Relaxed structures from a DFT study of the etch step *HfF5 + *O + HF(g) + HF(g) → *HfF5-F + *O-H + HF(g) (HF splitting its H-F bond over HfF5 and O, with a second HF as the proton's relay) on fluorinated monoclinic HfO2(-111), with 18.3 F per nm²

They can include metastable forms and reference structures, such as a clean host or a free molecule. Learned potentials proposed many of the starting structures, and made any amorphous part.

A slab (F50H2Hf36O48), relaxed in r2SCAN+rVV10 with the first 48 atoms held:
136
Lattice="11.8704 0 0 -4.9449 11.0328 0 0 0 27.5" pbc="T T F"
F 9.338 1.95 6.002
F 3.736 5.632 6
F -1.868 9.308 6
F 6.496 1.331 6.55
F 0.893 5.012 6.549
F 7.156 8.689 6.55
F 2.478 2.904 6.79
F 8.741 6.584 6.793
F 3.136 10.257 6.793
F -0.059 2.375 6.91
F 6.208 6.051 6.912
F 0.603 9.726 6.913
F 7.902 3.656 7.112
F 2.297 7.333 7.113
F -3.308 11.009 7.113
F 10.588 0.273 7.436
F 4.982 3.952 7.436
F -0.624 7.63 7.437
O 4.238 0.622 7.831
Hf 9.644 2.478 7.787
O -1.368 4.301 7.831
Hf 4.039 6.155 7.787
O 4.898 7.978 7.832
Hf -1.566 9.832 7.786
Hf 6.326 0.195 8.047
Hf 0.721 3.875 8.045
Hf 6.986 7.552 8.046
Hf 3.796 2.488 8.232
Hf -1.809 6.166 8.234
Hf 4.457 9.844 8.233
F 8.348 0.873 8.5
F 2.743 4.551 8.499
F -2.862 8.229 8.502
Hf 0.484 0.349 8.714
Hf 6.749 4.027 8.713
Hf 1.143 7.705 8.713
F 1.806 2.053 8.871
O 5.873 2.157 8.941
F 8.072 5.729 8.873
O 0.267 5.835 8.941
F 2.467 9.407 8.875
O 6.533 9.512 8.942
O -0.677 2.062 9.205
O 5.588 5.74 9.205
O -0.017 9.419 9.206
O 8.494 3.226 9.455
O 2.889 6.904 9.455
O -2.716 10.583 9.456
O 3.817 2.91 10.18
O -1.788 6.594 10.17
O 4.474 10.279 10.182
O 6.612 0.214 10.51
O 1.006 3.888 10.495
O 7.261 7.565 10.488
O 0.209 0.255 10.821
O 6.476 3.922 10.82
O 0.88 7.607 10.819
Hf 5.497 1.974 11.12
Hf -0.116 5.657 11.104
Hf 6.157 9.338 11.119
O -1.406 4.101 11.244
O 4.208 0.42 11.272
Hf -0.284 2.326 11.297
Hf 5.982 5.997 11.285
O 4.862 7.779 11.25
Hf 0.376 9.677 11.292
Hf 8.535 3.471 11.5
O 4.028 5.361 11.53
Hf 2.934 7.152 11.483
O -1.569 9.04 11.522
Hf -2.683 10.815 11.511
O 9.645 1.689 11.551
Hf 2.769 3.789 11.73
Hf -2.842 7.487 11.723
Hf 8.379 0.12 11.757
O 1.77 1.85 11.977
O 8.038 5.525 11.963
O 2.438 9.204 11.987
O -3.962 9.258 12.332
O 7.264 1.9 12.365
O 1.639 5.576 12.354
O 4.415 2.834 12.688
O -1.151 6.525 12.658
O 5.071 10.187 12.697
O -0.213 2.69 13.334
O 6.027 6.31 13.315
O 0.414 9.922 13.337
O 8.856 3.703 13.616
O 3.231 7.324 13.578
O -2.358 11.028 13.598
O -3.229 7.305 13.837
F 0.129 0.128 13.892
O 2.381 3.625 13.906
F 6.411 3.787 13.863
O 3.028 10.977 13.929
Hf 1.494 1.768 14.049
Hf 7.749 5.471 14.045
F 0.804 7.399 14.108
Hf 2.143 9.119 14.063
F 5.568 1.228 14.337
F 6.219 8.579 14.337
F -0.054 5.012 14.479
Hf 2.043 5.639 14.534
Hf 7.598 1.985 14.632
Hf 4.497 3.285 14.687
Hf -1.209 6.98 14.665
Hf -3.627 9.301 14.725
Hf 5.154 10.651 14.697
O 9.673 1.524 14.791
O 4.068 5.196 14.796
O -1.556 8.883 14.866
Hf 4.89 7.019 15.02
Hf -0.721 10.691 15.045
Hf -1.375 3.355 15.054
F 3.296 1.7 15.23
F 3.966 9.032 15.224
F -2.401 5.445 15.353
F 0.374 2.145 15.678
F 6.598 5.798 15.661
F 1.06 9.564 15.692
F 6.008 2.901 15.949
F 8.462 3.305 15.949
F 2.734 7.03 15.884
F -2.779 10.717 15.948
F 6.673 10.199 15.97
F 8.192 8.075 16.194
F 7.411 0.89 16.302
F 1.736 4.687 16.266
F -0.239 6.804 16.308
H 2.818 4.046 16.743
F 4.589 0.214 16.815
H 8.476 0.299 16.757
F 3.693 3.551 16.77
F -1.028 3.81 16.848
F 5.2 7.481 16.822
F 4.434 10.865 16.786

A slab (F50H2Hf36O48), relaxed in r2SCAN+rVV10 with the first 48 atoms held:
136
Lattice="11.8704 0 0 -4.9449 11.0328 0 0 0 27.5" pbc="T T F"
F 9.338 1.95 6.002
F 3.736 5.632 6
F -1.868 9.308 6
F 6.496 1.331 6.55
F 0.893 5.012 6.549
F 7.156 8.689 6.55
F 2.478 2.904 6.79
F 8.741 6.584 6.793
F 3.136 10.257 6.793
F -0.059 2.375 6.91
F 6.208 6.051 6.912
F 0.603 9.726 6.913
F 7.902 3.656 7.112
F 2.297 7.333 7.113
F -3.308 11.009 7.113
F 10.588 0.273 7.436
F 4.982 3.952 7.436
F -0.624 7.63 7.437
O 4.238 0.622 7.831
Hf 9.644 2.478 7.787
O -1.368 4.301 7.831
Hf 4.039 6.155 7.787
O 4.898 7.978 7.832
Hf -1.566 9.832 7.786
Hf 6.326 0.195 8.047
Hf 0.721 3.875 8.045
Hf 6.986 7.552 8.046
Hf 3.796 2.488 8.232
Hf -1.809 6.166 8.234
Hf 4.457 9.844 8.233
F 8.348 0.873 8.5
F 2.743 4.551 8.499
F -2.862 8.229 8.502
Hf 0.484 0.349 8.714
Hf 6.749 4.027 8.713
Hf 1.143 7.705 8.713
F 1.806 2.053 8.871
O 5.873 2.157 8.941
F 8.072 5.729 8.873
O 0.267 5.835 8.941
F 2.467 9.407 8.875
O 6.533 9.512 8.942
O -0.677 2.062 9.205
O 5.588 5.74 9.205
O -0.017 9.419 9.206
O 8.494 3.226 9.455
O 2.889 6.904 9.455
O -2.716 10.583 9.456
O 3.814 2.908 10.166
O -1.795 6.601 10.167
O 4.472 10.268 10.191
O 6.614 0.203 10.505
O 0.996 3.878 10.463
O 7.256 7.57 10.494
O 0.21 0.25 10.82
O 6.477 3.922 10.814
O 0.873 7.613 10.815
Hf 5.506 1.969 11.092
Hf -0.104 5.651 11.08
Hf 6.15 9.34 11.128
O -1.398 4.098 11.229
O 4.209 0.42 11.265
Hf -0.292 2.314 11.279
Hf 5.976 5.992 11.297
O 4.869 7.776 11.291
Hf 0.376 9.671 11.305
O 9.636 1.687 11.54
Hf 8.531 3.475 11.496
O 4.027 5.36 11.525
Hf 2.921 7.144 11.51
O -1.574 9.041 11.544
Hf -2.677 10.824 11.515
Hf 2.741 3.811 11.699
Hf -2.865 7.483 11.716
Hf 8.368 0.121 11.765
O 1.757 1.857 11.981
O 8.018 5.53 11.978
O 2.436 9.197 12.005
O 1.628 5.576 12.315
O 7.256 1.899 12.36
O -3.957 9.264 12.355
O 4.428 2.866 12.624
O -1.174 6.525 12.63
O 5.084 10.215 12.713
O -0.253 2.616 13.33
O 0.422 9.94 13.349
O 6.004 6.218 13.354
O 2.638 0.063 13.613
O 8.955 3.768 13.561
O 3.263 7.322 13.604
O 2.372 3.644 13.837
F 0.148 0.116 13.926
F 6.435 3.728 13.917
O -3.228 7.276 13.852
F 0.809 7.417 13.931
O 3.024 10.965 13.925
Hf 1.498 1.782 14.068
Hf 7.754 5.433 14.094
Hf 2.153 9.099 14.089
F 5.469 1.254 14.312
F -0.087 4.924 14.329
F 6.21 8.548 14.326
Hf 4.428 3.308 14.568
Hf -1.167 6.97 14.57
Hf 7.504 1.913 14.702
Hf 1.944 5.621 14.715
Hf -3.646 9.264 14.743
Hf 5.139 10.663 14.709
O 9.606 1.541 14.869
Hf -1.41 3.344 14.94
O -1.556 8.848 14.894
O 4.005 5.173 14.984
Hf 4.87 6.99 15.032
Hf -0.733 10.679 15.051
F 3.973 9.059 15.258
F 3.225 1.854 15.376
F -2.309 5.464 15.388
F 0.325 2.159 15.668
F 6.617 5.827 15.697
F 1.013 9.501 15.695
F 8.239 3.457 15.818
F 2.676 7.097 15.909
F -2.788 10.711 15.932
F 5.698 2.95 16.029
F 0.122 6.584 16.034
F 6.672 10.162 15.967
F 1.726 4.477 16.219
F 8.166 8.065 16.222
F 7.239 0.895 16.258
F 4.552 0.194 16.822
F 5.172 7.494 16.827
F 4.503 10.833 16.847
F -1.289 3.568 16.893
H 9.498 0.627 17.405
H 10.027 2.53 17.743
F 9.629 1.754 18.181

A slab (F50H2Hf36O48), relaxed in r2SCAN+rVV10 with the first 48 atoms held:
136
Lattice="11.8704 0 0 -4.9449 11.0328 0 0 0 27.5" pbc="T T F"
F 9.338 1.95 6.002
F 3.736 5.632 6
F -1.868 9.308 6
F 6.496 1.331 6.55
F 0.893 5.012 6.549
F 7.156 8.689 6.55
F 2.478 2.904 6.79
F 8.741 6.584 6.793
F 3.136 10.257 6.793
F -0.059 2.375 6.91
F 6.208 6.051 6.912
F 0.603 9.726 6.913
F 7.902 3.656 7.112
F 2.297 7.333 7.113
F -3.308 11.009 7.113
F 10.588 0.273 7.436
F 4.982 3.952 7.436
F -0.624 7.63 7.437
O 4.238 0.622 7.831
Hf 9.644 2.478 7.787
O -1.368 4.301 7.831
Hf 4.039 6.155 7.787
O 4.898 7.978 7.832
Hf -1.566 9.832 7.786
Hf 6.326 0.195 8.047
Hf 0.721 3.875 8.045
Hf 6.986 7.552 8.046
Hf 3.796 2.488 8.232
Hf -1.809 6.166 8.234
Hf 4.457 9.844 8.233
F 8.348 0.873 8.5
F 2.743 4.551 8.499
F -2.862 8.229 8.502
Hf 0.484 0.349 8.714
Hf 6.749 4.027 8.713
Hf 1.143 7.705 8.713
F 1.806 2.053 8.871
O 5.873 2.157 8.941
F 8.072 5.729 8.873
O 0.267 5.835 8.941
F 2.467 9.407 8.875
O 6.533 9.512 8.942
O -0.677 2.062 9.205
O 5.588 5.74 9.205
O -0.017 9.419 9.206
O 8.494 3.226 9.455
O 2.889 6.904 9.455
O -2.716 10.583 9.456
O 3.816 2.918 10.183
O -1.79 6.589 10.165
O 4.475 10.279 10.178
O 6.603 0.216 10.501
O 1.012 3.882 10.49
O 7.253 7.557 10.474
O 0.213 0.257 10.818
O 6.475 3.931 10.818
O 0.874 7.602 10.815
Hf 5.497 1.983 11.125
Hf -0.1 5.642 11.083
Hf 6.153 9.336 11.107
O -1.398 4.099 11.24
O 4.202 0.425 11.271
Hf -0.283 2.322 11.292
Hf 5.977 5.993 11.29
O 4.862 7.778 11.272
Hf 0.371 9.68 11.284
O 9.646 1.694 11.548
Hf 8.53 3.476 11.514
O 4.033 5.361 11.531
Hf 2.927 7.141 11.49
O -1.571 9.035 11.527
Hf -2.683 10.814 11.509
Hf 8.365 0.146 11.739
Hf 2.771 3.797 11.749
Hf -2.861 7.483 11.701
O 1.781 1.849 11.983
O 8.021 5.53 11.986
O 2.438 9.203 11.964
O 7.26 1.92 12.344
O 1.645 5.565 12.346
O -3.965 9.249 12.313
O -1.171 6.516 12.624
O 4.421 2.853 12.702
O 5.08 10.204 12.68
O -0.234 2.633 13.333
O 6.02 6.297 13.341
O 0.416 9.97 13.321
O 8.921 3.753 13.615
O 3.238 7.313 13.597
O -2.367 10.993 13.618
F 0.134 0.128 13.838
O -3.212 7.304 13.824
O 2.368 3.638 13.925
F 6.435 3.782 13.933
F 0.821 7.444 13.865
O 3.045 10.99 13.874
Hf 1.497 1.766 14.045
Hf 2.143 9.144 14.021
Hf 7.762 5.467 14.081
F 5.554 1.231 14.335
F -0.067 4.938 14.343
F 6.226 8.589 14.319
Hf 1.983 5.666 14.62
Hf -1.143 6.949 14.565
Hf 4.493 3.287 14.704
Hf -3.593 9.286 14.702
Hf 5.167 10.641 14.652
Hf 7.572 1.913 14.77
O 4.05 5.193 14.842
O 9.683 1.485 14.924
O -1.506 8.826 14.883
Hf -1.377 3.33 15.029
Hf 4.884 7.017 15.003
F 3.945 9.05 15.147
Hf -0.708 10.671 15.054
F 3.292 1.686 15.229
F -2.359 5.519 15.387
F 0.392 2.136 15.68
F 6.578 5.851 15.699
F 1.045 9.485 15.665
F 8.443 3.359 15.942
F 2.833 7.016 15.941
F 6.746 10.245 15.908
F 5.986 2.857 16
F 0.241 6.643 15.975
F -2.7 10.644 15.982
F 8.179 8.087 16.191
F 7.442 0.757 16.254
F 1.758 4.612 16.3
F 4.653 0.217 16.804
F 3.719 3.509 16.804
F -0.984 3.889 16.792
H 2.833 3.984 16.766
F 5.264 7.79 16.761
F 4.615 10.352 17.025
H 4.888 9.458 17.208

A slab (F49HHf36O48), relaxed in r2SCAN+rVV10 with the first 48 atoms held:
134
Lattice="11.8704 0 0 -4.9449 11.0328 0 0 0 27.5" pbc="T T F"
F 9.338 1.95 6.002
F 3.736 5.632 6
F -1.868 9.308 6
F 6.496 1.331 6.55
F 0.893 5.012 6.549
F 7.156 8.689 6.55
F 2.478 2.904 6.79
F 8.741 6.584 6.793
F 3.136 10.257 6.793
F -0.059 2.375 6.91
F 6.208 6.051 6.912
F 0.603 9.726 6.913
F 7.902 3.656 7.112
F 2.297 7.333 7.113
F -3.308 11.009 7.113
F 10.588 0.273 7.436
F 4.982 3.952 7.436
F -0.624 7.63 7.437
O 4.238 0.622 7.831
Hf 9.644 2.478 7.787
O -1.368 4.301 7.831
Hf 4.039 6.155 7.787
O 4.898 7.978 7.832
Hf -1.566 9.832 7.786
Hf 6.326 0.195 8.047
Hf 0.721 3.875 8.045
Hf 6.986 7.552 8.046
Hf 3.796 2.488 8.232
Hf -1.809 6.166 8.234
Hf 4.457 9.844 8.233
F 8.348 0.873 8.5
F 2.743 4.551 8.499
F -2.862 8.229 8.502
Hf 0.484 0.349 8.714
Hf 6.749 4.027 8.713
Hf 1.143 7.705 8.713
F 1.806 2.053 8.871
O 5.873 2.157 8.941
F 8.072 5.729 8.873
O 0.267 5.835 8.941
F 2.467 9.407 8.875
O 6.533 9.512 8.942
O -0.677 2.062 9.205
O 5.588 5.74 9.205
O -0.017 9.419 9.206
O 8.494 3.226 9.455
O 2.889 6.904 9.455
O -2.716 10.583 9.456
O 3.801 2.938 10.182
O -1.805 6.561 10.166
O 4.473 10.275 10.168
O 6.581 0.24 10.479
O 0.988 3.831 10.476
O 7.287 7.535 10.481
O 0.215 0.236 10.82
O 6.482 3.935 10.82
O 0.87 7.628 10.801
Hf 5.467 1.996 11.113
Hf -0.063 5.641 11.062
Hf 6.151 9.314 11.096
O 4.885 7.762 11.203
O 4.183 0.429 11.257
Hf -0.292 2.296 11.304
O -1.369 4.089 11.338
Hf 5.991 5.981 11.318
Hf 0.358 9.678 11.279
O 9.627 1.684 11.518
Hf 8.541 3.471 11.516
Hf 2.935 7.159 11.521
O -1.601 9.027 11.515
Hf -2.683 10.803 11.491
O 4.068 5.364 11.567
Hf 8.345 0.14 11.698
Hf 2.736 3.826 11.75
Hf -2.861 7.438 11.711
O 2.39 9.263 11.942
O 1.735 1.826 12.032
O 8.073 5.476 12.061
O 1.684 5.595 12.187
O 7.222 1.936 12.343
O -3.982 9.199 12.368
O -1.109 6.599 12.575
O 5.101 10.219 12.633
O 4.333 2.828 12.695
O 0.38 9.948 13.334
O -0.327 2.41 13.418
O 6.133 6.373 13.352
O 3.462 7.68 13.535
O -2.334 10.95 13.588
O 8.943 3.58 13.674
O 8.016 0.047 13.857
F 6.315 3.815 13.857
O -3.131 7.221 13.907
F 0.943 7.426 13.936
O 2.206 3.558 13.958
Hf 2.15 9.174 14.04
Hf 1.472 1.618 14.104
F -0.021 4.975 14.096
F -4.802 10.957 14.107
Hf 7.776 5.378 14.193
F 5.515 1.244 14.334
O 3.934 5.262 14.547
Hf -1.034 6.975 14.494
F 6.13 8.718 14.492
Hf 4.324 3.353 14.65
Hf -3.563 9.201 14.617
Hf 5.026 10.611 14.621
Hf 7.449 2.072 14.672
Hf 4.833 7.016 14.94
O -1.516 8.814 14.975
Hf -1.188 3.384 15.075
Hf -0.723 10.673 15.057
O 9.554 1.557 15.241
Hf 1.861 5.246 15.235
F 3.258 1.683 15.291
F -2.124 5.414 15.355
F 3.768 9.252 15.456
F 0.303 1.915 15.723
F 6.535 5.859 15.691
F 1.033 9.56 15.685
F 7.908 3.767 15.76
F 2.722 6.91 15.92
F -2.936 10.702 15.873
F 5.656 2.936 16.027
F 0.235 6.546 16.027
F 7.359 0.988 16.241
H 9.553 1.515 16.224
F 0.489 4.177 16.238
F 7.944 8.242 16.21
F 5.905 10.56 16.327
F 2.97 4.012 16.371
F 5.049 7.482 16.765
F 4.473 0.104 16.867
F 10.163 3.198 16.91
